Relaxed structures: amorphous SiO2/HfO2 with an oxide layer of 50% Mo and 50% Pa

Each slab has the added oxide between SiO2 below and HfO2 above. Learned potentials melted, quenched and relaxed it. DFT then relaxed only its middle, for up to 12 steps.

A slab (Hf24Mo4O118Pa4Si24), relaxed in r2SCAN:
174
Lattice="10.5 0 0 0 10.5 0 0 0 31" pbc="T T F"
O 0.666 5.363 5.495
O 9.705 2.914 5.577
O 4.953 0.424 5.936
O 2.442 7.147 5.865
O 10.183 0.298 6.004
O 7.594 1.298 6.015
O 0.193 8.203 6.101
O 2.316 9.972 6.102
Si 10.303 4.247 6.311
O 4.221 5.457 6.343
Si 0.956 6.766 6.318
Si 9.18 1.547 6.354
O 5.508 2.968 6.471
Si 6.073 1.426 6.618
O 6.653 5.391 6.608
O 4.506 8.368 6.563
Si 0.749 9.684 6.567
Si 3.874 9.891 6.638
O 9.153 5.271 6.769
Si 3.725 6.947 6.801
Si 5.353 4.503 6.988
O 0.578 3.699 7.632
Si 7.882 5.614 7.614
O 0.909 6.389 7.918
O 9.308 1.839 7.952
O 6.154 0.969 8.183
O 0.769 9.697 8.2
O 3.804 10.355 8.202
O 7.91 7.113 8.264
O 3.369 6.848 8.397
O 5.13 4.514 8.609
Si 10.492 2.656 8.727
O 7.689 4.542 8.835
O 1.204 1.643 9.105
Si 2.011 6.292 9.103
Si 4.909 0.551 9.152
Si 0.987 0.085 9.526
Si 6.315 4.748 9.696
O 4.384 1.92 9.842
O 2.253 4.83 9.827
Si 7.746 7.179 9.88
O 9.876 3.346 10.047
O 6.416 6.28 10.252
O 1.522 7.24 10.326
O 5.312 10.084 10.384
O 10.147 0.07 10.457
O 9.064 6.462 10.507
O 2.198 10.074 10.475
O 7.667 8.632 10.576
O 6.142 3.697 10.885
Si 4.94 2.654 11.182
Si 2.417 4.4 11.412
Si 10.011 3.408 11.664
O 3.677 3.466 11.76
O 1.086 3.656 11.946
Si 1.616 7.037 11.938
Si 10.025 0.421 12.042
Si 5.269 10.436 11.98
Si 9.213 6.25 12.107
Si 2.287 9.905 12.097
O 5.598 1.527 12.152
O 2.6 5.789 12.236
Si 7.771 8.816 12.204
O 9.572 1.967 12.282
O 9.126 4.626 12.322
O 0.17 6.729 12.584
O 2.163 8.379 12.594
O 8.928 9.879 12.625
O 3.768 10.315 12.56
O 1.013 0.23 12.695
O 6.349 9.452 12.699
O 8.129 7.305 12.777
O 5.806 5.508 14.762
O 3.672 0.775 15.33
O 1.296 4.089 15.344
O 0.816 10.299 15.578
O 7.062 3.432 15.934
O 4.288 3.469 16.137
O 8.953 8.3 16.072
Mo 5.49 4.775 16.236
O 9.428 1.559 16.612
O 0.584 6.231 16.76
O 2.774 7.985 16.833
Mo 0.482 0.705 16.949
Mo 0.998 4.492 16.941
Pa 3.883 1.359 17.026
O 1.545 2.189 17.093
O 4.609 6.091 17.123
O 4.899 9.94 17.494
O 7.464 10.193 17.536
Pa 7.834 2.704 17.586
O 6.649 7.647 17.557
Mo 8.194 8.533 17.564
O 9.797 4.099 17.81
Pa 1.139 8.042 17.898
Hf 4.556 8.022 17.915
O 5.931 1.828 18.04
O 6.545 4.637 17.987
O 2.418 4.659 18.029
O 10.018 9.851 18.043
O 2.049 10.347 17.979
O 9.311 7.285 18.629
Hf 6.194 0.087 19.232
O 2.993 8.284 19.358
O 8.169 1.294 19.497
O 4.125 0.861 19.645
O 1.044 6.439 19.633
O 5.32 8.784 19.707
O 0.744 1.149 19.832
O 4.265 3.626 19.846
O 7.909 3.739 19.798
Hf 6.011 4.806 19.909
Pa 9.548 5.278 19.859
O 7.883 9.246 19.878
O 0.715 9.057 20.027
O 0.843 3.972 20.058
O 4.562 6.196 20.06
Hf 2.396 10.394 20.054
Hf 2.682 5.007 20.174
Hf 9.595 10.393 20.187
O 7.386 6.215 20.448
O 6.154 1.202 21.142
Hf 4.268 7.871 21.234
Hf 4.342 2.249 21.327
Hf 7.86 2.396 21.37
Hf 0.8 2.472 21.419
Hf 0.965 7.636 21.43
Hf 7.875 7.896 21.398
O 9.702 6.581 21.51
O 2.544 1.28 21.598
O 2.618 6.497 21.621
O 9.544 1.265 21.705
O 6.109 3.745 21.765
O 2.633 3.773 21.839
O 9.527 3.814 21.815
O 2.665 9.104 21.797
O 9.564 9.082 21.866
O 6.085 8.608 21.98
O 0.847 2.592 23.517
O 4.349 2.59 23.512
O 7.848 2.594 23.511
O 0.855 7.843 23.498
O 4.349 7.841 23.509
O 7.849 7.843 23.502
O 0.855 5.117 23.701
O 4.352 5.117 23.702
O 7.852 5.121 23.7
O 0.853 10.372 23.695
O 4.354 10.368 23.708
O 7.851 10.371 23.703
Hf 2.603 4.002 23.995
Hf 6.102 4.003 23.991
Hf 9.601 4.005 23.996
Hf 2.602 9.254 23.987
Hf 6.103 9.255 23.993
Hf 9.602 9.258 23.981
Hf 0.851 1.337 25.096
Hf 4.353 1.34 25.097
Hf 7.852 1.342 25.095
Hf 0.855 6.594 25.085
Hf 4.353 6.588 25.092
Hf 7.853 6.593 25.087
O 2.598 0.192 25.516
O 6.105 0.192 25.523
O 9.604 0.194 25.513
O 2.602 2.634 25.471
O 6.1 2.635 25.466
O 9.595 2.638 25.473
O 2.604 5.444 25.517
O 6.103 5.442 25.515
O 9.604 5.448 25.515
O 2.597 7.886 25.462
O 6.105 7.883 25.465
O 9.603 7.889 25.452

A slab (Hf24Mo4O118Pa4Si24), relaxed in r2SCAN:
174
Lattice="10.5 0 0 0 10.5 0 0 0 31" pbc="T T F"
O 9.567 7.525 5.416
O 6.724 8.22 5.395
O 1.742 6.793 5.872
O 4.538 7.1 5.916
Si 8.147 7.855 6.184
Si 5.357 8.448 6.333
Si 0.199 6.823 6.394
O 7.968 3.675 6.565
O 10.166 5.298 6.644
Si 3.17 6.574 6.644
O 4.016 9.436 6.675
O 5.403 3.307 6.845
O 6.979 1.038 6.857
O 3.407 5.007 6.896
O 7.877 6.436 7.029
O 8.493 9.266 6.966
Si 6.842 2.643 7.193
Si 8.683 5.002 7.25
O 6.141 8.973 7.69
Si 7.304 10.127 7.678
Si 4.506 4.257 7.811
O 0.11 7.643 7.796
O 3.148 7.397 8.049
Si 3.329 9.028 8.124
O 1.824 9.548 8.373
O 5.345 5.358 8.725
O 6.963 2.756 8.803
O 3.683 3.305 8.823
O 8.854 4.557 8.824
Si 0.592 8.653 8.96
O 7.638 0.006 9.204
O 9.391 1.949 9.45
O 4.172 9.455 9.439
O 10.077 9.801 9.444
Si 8.322 3.192 9.588
Si 9.048 0.414 9.93
O 2.328 5.445 9.896
Si 3.185 4.08 10.177
O 0.811 7.614 10.208
Si 5.581 5.706 10.297
O 5.347 7.312 10.547
Si 4.344 8.543 10.767
O 2.315 2.962 10.925
O 7.019 5.616 10.944
Si 1.916 6.671 10.908
O 4.489 4.667 11.023
O 7.881 3.243 11.143
O 3.026 7.788 11.307
O 8.318 8.113 11.439
O 9.088 0.512 11.548
O 4.871 9.596 11.866
O 1.571 5.88 12.29
O 1.076 1.083 12.417
Si 2.201 2.234 12.354
O 3.647 1.489 12.593
Pa 7.648 6.919 12.637
Si 9.978 1.21 12.72
Si 8.23 3.379 12.724
O 9.754 2.838 12.796
Si 4.387 0.081 13.034
O 7.789 4.801 13.329
O 1.936 3.432 13.396
Si 2.004 5.035 13.62
O 7.413 2.332 13.717
O 5.654 0.653 13.818
O 9.38 6.961 13.925
O 3.41 9.732 13.997
O 9.5 0.558 14.103
O 3.537 5.212 14.124
O 1.13 8.293 14.175
O 7.375 9.023 14.217
Pa 5.408 2.889 14.51
O 5.682 7.089 14.655
O 1.014 5.637 14.773
Si 0.207 7.066 14.776
Hf 7.695 0.407 14.945
Si 2.416 8.899 14.945
O 3.733 1.923 15.383
Si 6.516 8.278 15.383
O 3.164 7.731 15.737
O 0.853 2.772 15.801
O 5.489 4.38 15.769
Hf 4.262 6.082 15.786
O 6.164 1.618 16.083
O 5.66 9.471 16.084
O 1.939 10.01 16.056
O 0.037 7.524 16.372
O 7.495 7.537 16.438
O 8.735 10.177 16.47
O 8.816 2.737 16.73
Pa 4.264 0.525 16.755
Hf 0.087 9.72 16.929
Mo 10.448 2.651 17.218
O 2.925 5.203 17.269
O 5.363 6.599 17.54
O 0.335 0.982 17.86
O 3.493 2.506 18.018
O 8.658 5.993 17.974
Mo 6.989 6.906 18.186
O 0.588 4.111 18.314
O 4.078 9.974 18.419
Pa 0.077 6.491 18.475
O 0.657 8.745 18.578
Mo 3.019 4.072 18.672
O 7.127 8.57 18.809
O 4.372 4.599 19.501
O 6.691 6.136 19.822
O 1.681 5.624 19.95
O 9.674 7.56 20.043
O 9.802 2.519 20.067
O 2.064 3.127 20.243
O 9.616 5.102 20.269
O 2.202 0.237 20.373
O 5.852 0.303 20.355
Hf 4.018 9.639 20.437
O 9.223 10.246 20.465
Mo 0.37 3.814 20.671
O 2.593 8.185 20.707
Hf 0.623 9.271 20.703
Hf 7.336 9.373 20.697
O 5.406 8.283 21.032
O 7.588 2.519 21.701
Hf 9.214 1.358 21.803
O 4.14 2.583 21.809
Hf 2.223 6.543 21.774
Hf 5.999 6.475 21.753
Hf 9.281 6.515 21.82
Hf 2.421 1.578 21.859
Hf 5.866 1.612 21.905
O 7.724 7.825 21.895
O 0.517 7.776 22.105
O 0.493 2.683 22.175
O 4.083 5.789 22.178
O 0.544 0.105 22.299
O 3.989 0.071 22.289
O 0.604 5.183 22.252
O 7.612 5.348 22.341
O 7.526 0.079 22.364
O 2.326 6.5 23.946
O 5.821 6.503 23.949
O 9.321 6.505 23.946
O 2.317 1.251 23.954
O 5.829 1.252 23.951
O 9.322 1.258 23.951
O 2.323 3.971 24.142
O 5.822 3.973 24.139
O 9.322 3.978 24.146
O 2.32 9.223 24.143
O 5.821 9.225 24.148
O 9.321 9.228 24.142
Hf 0.573 5.09 24.429
Hf 4.072 5.089 24.429
Hf 7.571 5.091 24.429
Hf 0.571 10.343 24.435
Hf 4.071 10.337 24.434
Hf 7.572 10.343 24.436
Hf 2.321 2.504 25.537
Hf 5.823 2.506 25.533
Hf 9.322 2.505 25.538
Hf 2.32 7.751 25.532
Hf 5.821 7.752 25.535
Hf 9.32 7.755 25.531
O 0.569 1.21 25.912
O 4.074 1.208 25.904
O 7.576 1.21 25.911
O 0.574 6.459 25.9
O 4.072 6.456 25.904
O 7.571 6.46 25.903
O 0.573 3.652 25.96
O 4.072 3.65 25.959
O 7.569 3.654 25.958
O 0.569 8.9 25.959
O 4.068 8.899 25.962
O 7.572 8.901 25.961

A slab (Hf24Mo4O118Pa4Si24), relaxed in r2SCAN:
174
Lattice="10.5 0 0 0 10.5 0 0 0 31" pbc="T T F"
O 8.241 4.316 5.496
O 5.349 4.508 5.628
O 0.232 5.026 5.615
O 10.277 2.437 6.018
O 2.716 5.594 6.029
O 0.695 7.567 6.086
Si 9.689 3.949 6.202
Si 6.854 4.629 6.311
O 0.072 10.287 6.264
Si 1.188 6.043 6.433
O 2.595 9.152 6.445
O 8.18 1.117 6.458
Si 3.985 4.705 6.554
O 5.634 1.477 6.677
Si 9.772 1.103 6.816
O 3.477 3.138 6.793
O 6.851 6.189 6.821
Si 0.996 9.025 6.752
O 5.046 8.304 7.257
Si 7.044 1.832 7.373
Si 4.295 1.884 7.49
O 6.988 3.467 7.462
Si 3.743 9.258 7.594
O 3.729 0.395 7.807
O 9.613 4.097 7.829
O 4.532 5.652 7.805
Si 5.669 6.847 7.76
O 0.929 5.877 8.044
O 0.747 9.041 8.363
O 9.845 1.242 8.467
O 8.326 9.068 8.812
O 7.288 1.22 8.869
O 4.702 2.615 8.874
Si 10.188 5.199 8.867
O 3.22 8.6 8.987
Si 8.6 0.233 9.131
O 8.946 6.193 9.152
O 6.398 7.083 9.185
Si 7.976 7.534 9.479
Si 1.691 8.782 9.65
O 0.53 4.619 10.15
Si 4.534 3.03 10.424
O 3.385 4.208 10.382
O 1.06 7.508 10.446
O 8.94 0.241 10.66
O 1.492 10.006 10.718
O 6.029 3.36 11.05
Si 1.905 4.463 11.053
O 8.013 7.732 11.077
O 3.876 1.878 11.382
O 1.596 3.114 11.919
O 2.185 5.815 11.942
Si 1.103 7.035 12.022
Si 8.626 0.383 12.212
Si 1.113 10.032 12.321
O 7.986 1.859 12.438
Si 6.98 3.155 12.391
Si 2.721 2.096 12.519
Si 7.47 8.158 12.529
O 7.511 9.776 12.644
O 10.363 6.224 12.69
O 10.109 0 12.793
O 7.907 4.464 12.75
O 1.375 8.467 12.814
O 6.007 7.482 12.881
O 2.081 0.675 12.959
O 4.593 10.008 13.505
O 5.929 2.963 13.6
O 8.419 7.535 13.657
O 3.345 2.896 13.789
O 4.627 5.313 13.789
Si 4.656 3.719 14.237
Pa 9.007 5.614 14.196
Si 5.583 6.567 14.164
O 6.804 6.022 15.082
Mo 4.935 9.603 15.089
O 10.225 3.662 15.158
O 4.871 7.674 15.237
O 6.58 10.121 15.391
O 10.087 6.835 15.607
O 9.132 0.852 15.785
O 4.809 3.634 15.832
O 7.728 3.368 15.881
O 3.859 0.09 16.112
Mo 9.278 2.564 16.212
O 7.936 8.033 16.895
O 1.541 0.959 17.245
O 1.718 7.349 17.202
Mo 0.045 7.301 17.326
Pa 6.272 6.915 17.424
Pa 7.797 10.097 17.43
Pa 6.016 3.468 17.521
O 7.068 1.48 17.633
O 7.314 5.178 17.671
Mo 3.054 0.612 17.899
O 9.705 2.501 17.931
O 5.853 9.034 17.915
O 4.831 5.405 17.993
O 9.967 8.967 18.007
O 4.346 2.002 18.083
O 10.047 5.781 18.093
O 3.222 9.441 18.461
O 8.115 10.311 19.618
O 2.745 1.037 19.75
O 5.878 3.616 19.727
O 5.895 7.16 19.687
O 0.582 7.379 19.84
O 0.596 3.888 19.89
O 3.393 7.186 19.942
O 8.548 7.282 19.943
O 0.198 0.374 20.01
O 3.356 3.847 20.028
O 8.566 3.889 19.968
Hf 4.669 8.865 19.988
O 5.409 0.288 20.05
Hf 9.919 2.272 20.125
Hf 4.532 5.505 20.16
Hf 9.877 5.584 20.192
Hf 9.831 9.015 20.214
Hf 4.508 2.094 20.335
Hf 7.058 0.221 21.397
Hf 7.22 3.754 21.429
Hf 7.219 7.221 21.422
Hf 1.963 7.366 21.384
Hf 1.753 0.378 21.456
Hf 1.928 3.889 21.454
O 6.043 5.468 21.546
O 6.038 8.903 21.555
O 3.307 9.21 21.6
O 8.557 1.934 21.694
O 6.045 2.063 21.718
O 0.757 2.17 21.705
O 0.805 5.642 21.668
O 0.777 9.069 21.702
O 3.289 2.041 21.947
O 3.328 5.585 21.897
O 8.579 5.559 21.896
O 8.552 9.094 21.875
O 2.181 0.313 23.534
O 7.431 0.315 23.536
O 2.183 3.819 23.535
O 7.432 3.813 23.535
O 2.182 7.314 23.535
O 7.431 7.316 23.535
O 4.711 0.315 23.732
O 9.958 0.313 23.731
O 4.71 3.814 23.733
O 9.962 3.814 23.731
O 4.71 7.316 23.73
O 9.96 7.31 23.732
Hf 3.599 2.064 24.016
Hf 8.847 2.064 24.017
Hf 3.597 5.565 24.018
Hf 8.847 5.562 24.018
Hf 3.597 9.065 24.017
Hf 8.846 9.061 24.017
Hf 0.933 0.312 25.118
Hf 6.185 0.314 25.122
Hf 0.935 3.813 25.121
Hf 6.184 3.814 25.122
Hf 0.934 7.311 25.121
Hf 6.183 7.314 25.12
O 2.231 2.065 25.486
O 5.039 2.064 25.547
O 7.481 2.067 25.493
O 10.289 2.064 25.544
O 2.23 5.567 25.493
O 5.037 5.566 25.545
O 7.478 5.565 25.49
O 10.287 5.562 25.548
O 2.231 9.064 25.492
O 5.04 9.066 25.544
O 7.482 9.064 25.493
O 10.29 9.062 25.541

A slab (Hf24Mo4O118Pa4Si24), relaxed in r2SCAN:
174
Lattice="10.5 0 0 0 10.5 0 0 0 30" pbc="T T F"
O 6.974 1.133 5.093
O 1.548 0.157 5.317
O 4.211 0.313 5.273
O 9.504 0.503 5.283
O 8.792 3.213 5.282
Si 8.408 1.641 5.681
O 10.424 8.464 5.81
Si 5.689 0.572 5.943
O 9.564 5.928 5.931
Si 2.854 0.858 5.989
Si 0.152 10.073 5.976
O 3.076 2.492 6.064
Si 8.686 4.574 6.228
O 7.142 5.053 6.209
O 6.045 9.573 6.438
Si 9.586 7.378 6.708
O 4.683 4.481 6.826
O 8.088 7.968 6.807
O 5.433 1.809 6.98
Si 4.251 2.934 7.125
O 8.391 1.663 7.316
Si 5.97 5.375 7.273
O 5.741 6.997 7.352
Si 6.633 8.383 7.35
O 2.651 0.529 7.599
O 0.215 10.229 7.612
O 0.504 2.255 7.654
O 9.149 4.119 7.721
Si 9.465 2.589 8.118
Si 1.196 0.878 8.233
O 10.138 7.206 8.241
O 3.826 2.789 8.665
O 6.43 4.784 8.709
O 6.766 9.087 8.792
O 9.238 2.566 9.739
O 6.578 5.87 9.668
O 1.123 0.747 9.832
Si 10.295 7.505 9.808
Si 3.381 3.3 10.106
O 1.899 3.95 10.12
O 0.912 8.639 10.2
Si 7.496 8.932 10.248
O 8.826 8.009 10.286
O 4.402 4.478 10.461
O 0.296 6.134 10.477
O 4.38 7.149 10.492
Si 5.256 5.791 10.681
O 4.491 9.935 10.843
O 7.884 10.409 10.804
Si 0.998 10.07 10.962
O 3.505 2.005 11.072
Si 1.075 4.898 11.173
Si 9.083 3.124 11.273
O 6.468 8.325 11.346
Si 4.849 8.441 11.397
O 7.752 4.003 11.567
Si 3.685 0.542 11.73
O 10.399 3.936 11.747
O 10.227 10.15 11.932
O 2.246 10.324 11.953
Si 8.761 0.276 12.117
O 5.847 5.665 12.175
O 8.895 1.858 12.266
O 2.148 5.463 12.254
Si 6.657 4.352 12.716
O 4.146 8.197 12.828
O 5.576 3.132 12.871
O 4.472 0.772 13.137
O 8.1 10.163 13.478
Pa 2.96 6.706 13.838
Si 4.922 2.111 13.925
O 7.221 4.677 14.179
O 0.808 6.812 14.272
O 7.27 7.428 14.398
O 4.636 5.818 14.681
O 3.674 2.652 14.809
Mo 8.078 8.929 14.904
O 6.153 1.801 15.025
O 9.966 4.563 15.239
O 2.141 4.955 15.269
Si 0.639 5.647 15.345
O 1.125 10.171 15.391
O 9.573 8.544 15.54
O 2.794 8.052 15.566
Pa 6.449 5.834 15.802
O 4.302 9.87 16.238
O 7.043 9.289 16.333
Mo 2.157 9.493 16.519
O 5.31 3.996 16.565
Pa 3.113 3.536 16.673
O 7.739 3.707 16.712
Mo 6.426 2.373 16.75
O 0.516 5.958 16.979
O 7.978 6.292 17.141
O 5.074 7.229 17.051
Hf 9.675 4.164 17.166
O 7.703 1.242 17.279
O 4.718 1.746 17.278
O 0.89 3.017 17.268
Mo 5.42 9.208 17.39
O 2.318 0.649 17.567
O 1.209 8.58 17.739
O 3.333 5.077 18.003
Hf 0.714 6.775 18.829
O 3.953 9.086 18.785
Hf 0.922 1.564 18.915
O 9.493 2.724 18.899
O 9.602 5.27 18.916
O 6.22 10.44 18.888
O 6.345 2.582 19.022
O 2.746 2.73 19.049
O 6.163 5.334 18.957
Hf 4.502 6.591 18.988
O 9.497 7.842 19.043
O 6.347 7.909 19.006
Hf 7.864 6.487 19.205
O 9.897 0.23 19.339
Pa 4.189 1.007 19.324
Hf 7.992 1.263 19.391
O 2.587 7.081 19.464
O 2.127 0.224 20.042
O 1.01 5.149 20.396
Hf 6.143 3.968 20.505
Hf 2.806 8.864 20.529
Hf 2.674 4.032 20.603
Hf 9.689 3.969 20.564
O 4.341 5.088 20.59
Hf 6.186 9.125 20.613
Hf 9.554 9.118 20.566
O 7.922 5.059 20.751
O 7.864 10.323 20.815
O 0.854 2.575 20.885
O 0.858 8.146 20.934
O 8.009 2.531 21.026
O 4.468 2.561 21.006
O 4.571 7.721 21.003
O 7.927 7.787 21.028
O 4.529 10.301 21.014
O 2.695 3.703 22.674
O 6.206 3.7 22.676
O 9.703 3.702 22.677
O 2.699 8.95 22.669
O 6.207 8.95 22.671
O 9.701 8.951 22.67
O 2.697 1.173 22.868
O 6.203 1.173 22.866
O 9.699 1.174 22.871
O 2.701 6.422 22.869
O 6.199 6.421 22.865
O 9.698 6.421 22.869
Hf 0.949 2.289 23.16
Hf 4.45 2.287 23.153
Hf 7.951 2.291 23.158
Hf 0.949 7.536 23.151
Hf 4.451 7.537 23.154
Hf 7.95 7.539 23.151
Hf 2.698 4.951 24.26
Hf 6.199 4.953 24.259
Hf 9.699 4.952 24.262
Hf 2.698 10.198 24.255
Hf 6.202 10.202 24.256
Hf 9.699 10.199 24.257
O 0.951 3.655 24.636
O 4.446 3.656 24.624
O 7.954 3.656 24.635
O 0.952 8.902 24.625
O 4.451 8.905 24.624
O 7.953 8.905 24.627
O 0.948 0.844 24.686
O 4.45 0.846 24.678
O 7.949 0.848 24.685
O 0.948 6.098 24.683
O 4.451 6.098 24.686
O 7.946 6.1 24.683

A slab (Hf24Mo4O118Pa4Si24), relaxed in r2SCAN:
174
Lattice="10.5 0 0 0 10.5 0 0 0 30" pbc="T T F"
O 3.003 5.303 5.091
O 2.218 7.992 5.125
O 0.328 6.162 5.325
O 0.389 10.054 5.362
O 3.948 2.685 5.645
Si 1.937 6.441 5.63
O 3.007 0.001 5.654
O 8.006 0.011 5.783
Si 4.059 4.326 5.938
O 5.602 4.932 5.872
O 9.13 8.247 5.851
Si 1.809 9.397 5.887
O 8.254 5.712 6.089
Si 9.46 9.825 6.146
Si 9.542 6.713 6.203
Si 3.913 1.186 6.364
O 5.473 0.71 6.52
Si 6.841 5.403 6.869
Si 6.946 0.243 7.026
O 2.064 6.485 7.255
O 3.537 4.511 7.418
O 1.465 8.93 7.45
O 9.767 10.467 7.636
O 6.519 6.773 7.692
O 10.076 6.903 7.729
O 3.166 1.264 7.809
O 7.048 4.171 7.924
O 6.835 9.361 7.896
O 7.665 1.368 7.977
Si 1.074 7.456 8.09
Si 9.141 1.09 8.652
Si 6.793 7.977 8.751
O 10.055 2.446 8.887
O 2.155 3.179 9.035
Si 3.406 4.212 8.966
Si 3.14 0.565 9.234
O 3.736 9.571 9.169
O 4.876 3.789 9.443
Si 6.452 4.102 9.461
O 1.183 7.329 9.684
O 5.482 7.902 9.722
Si 0.71 3.223 9.754
O 7.97 7.684 9.827
O 2.978 5.472 9.868
O 1.719 0.418 10.017
O 0.411 4.802 10.026
O 9.066 0.358 10.146
O 4.123 1.445 10.181
O 7.126 2.889 10.312
O 6.683 5.468 10.29
Si 1.53 5.922 10.429
Si 4.403 8.825 10.448
Si 7.426 6.704 11.046
O 1.007 2.547 11.191
O 3.27 8.107 11.327
O 5.107 9.952 11.428
Si 1.527 1.06 11.511
Si 4.458 0.943 11.682
Si 9.169 0.33 11.779
O 8.68 6.062 11.847
Si 7.039 2.555 11.901
O 1.708 6.161 12.024
O 6.58 7.514 12.167
O 0.247 0.412 12.284
O 2.937 0.888 12.347
O 8.241 1.557 12.286
O 5.597 1.9 12.316
O 10.056 4.043 12.621
Si 2.417 7.535 12.589
O 7.332 3.908 12.727
O 8.67 9.603 12.724
Si 8.651 4.834 12.892
O 1.108 8.409 13.063
O 2.113 3.413 13.576
O 5.159 5.556 13.807
Pa 6.793 8.86 13.831
O 3.346 7.516 13.868
Mo 0.668 4.072 14.124
O 5.007 9.818 14.069
O 8.845 5.232 14.418
O 8.396 7.823 14.714
Pa 10.437 8.933 14.694
O 4.352 3.349 15.14
O 1.067 5.577 15.072
O 10.455 2.891 15.21
Mo 4.943 5.014 15.379
Hf 3.87 8.739 15.359
O 5.798 7.804 15.527
O 9.925 10.275 15.852
O 7.078 10.017 16.011
O 3.094 0.108 16.059
O 6.584 5.145 16.178
O 3.647 6.021 16.223
Hf 8.442 6.062 16.176
O 1.925 8.352 16.154
O 5.841 1.688 16.436
Hf 3.667 1.964 16.58
O 10.04 7.546 16.57
O 2.022 2.937 16.706
O 8.595 2.196 16.855
O 9.626 4.88 17.115
Mo 7.306 1.094 17.16
Pa 1.56 6.369 17.173
Hf 0.158 3.128 17.324
Hf 6.382 8.601 17.38
O 4.435 8.859 17.378
O 4.715 3.566 17.68
O 7.688 7.157 17.874
Hf 2.634 9.625 18.111
O 7.935 9.9 18.216
Hf 9.634 8.585 18.373
O 3.491 1.06 18.491
O 1.31 4.752 18.487
O 0.152 1.674 18.591
O 0.704 9.632 18.56
O 2.484 7.57 18.657
O 6.81 1.371 18.899
O 10.421 6.891 19.005
O 4.134 5.839 19.05
Mo 5.038 4.321 19.214
O 6.761 4.734 19.371
O 6.074 8.512 19.556
O 3.414 9.428 20.061
O 8.574 8.589 20.242
Hf 7.3 10.335 20.247
O 4.383 3.097 20.321
Hf 0.37 5.467 20.307
Pa 7.303 6.847 20.3
O 10.293 3.621 20.365
Hf 3.785 1.045 20.476
Hf 0.088 1.739 20.537
Hf 3.625 7.378 20.456
O 8.917 0.727 20.998
O 2.119 6.146 21.041
O 5.58 0.438 21.093
O 1.897 1.008 21.06
O 8.979 5.894 21.061
O 5.372 6.32 21.091
O 0.231 2.094 22.733
O 3.733 2.091 22.736
O 7.23 2.092 22.733
O 0.24 7.34 22.717
O 3.733 7.339 22.72
O 7.237 7.343 22.719
O 0.235 4.812 22.917
O 3.737 4.81 22.919
O 7.235 4.813 22.912
O 0.236 10.066 22.921
O 3.735 10.064 22.924
O 7.234 10.066 22.927
Hf 1.985 0.68 23.215
Hf 5.484 0.681 23.22
Hf 8.986 0.681 23.217
Hf 1.987 5.927 23.2
Hf 5.485 5.929 23.198
Hf 8.986 5.93 23.198
Hf 0.233 3.346 24.315
Hf 3.735 3.345 24.318
Hf 7.234 3.348 24.313
Hf 0.237 8.589 24.305
Hf 3.735 8.588 24.308
Hf 7.236 8.59 24.309
O 1.981 2.047 24.69
O 5.486 2.05 24.693
O 8.983 2.052 24.689
O 1.985 4.489 24.733
O 5.486 4.494 24.734
O 8.982 4.495 24.732
O 1.985 7.291 24.675
O 5.489 7.296 24.671
O 8.988 7.297 24.671
O 1.985 9.733 24.737
O 5.482 9.737 24.742
O 8.988 9.738 24.738
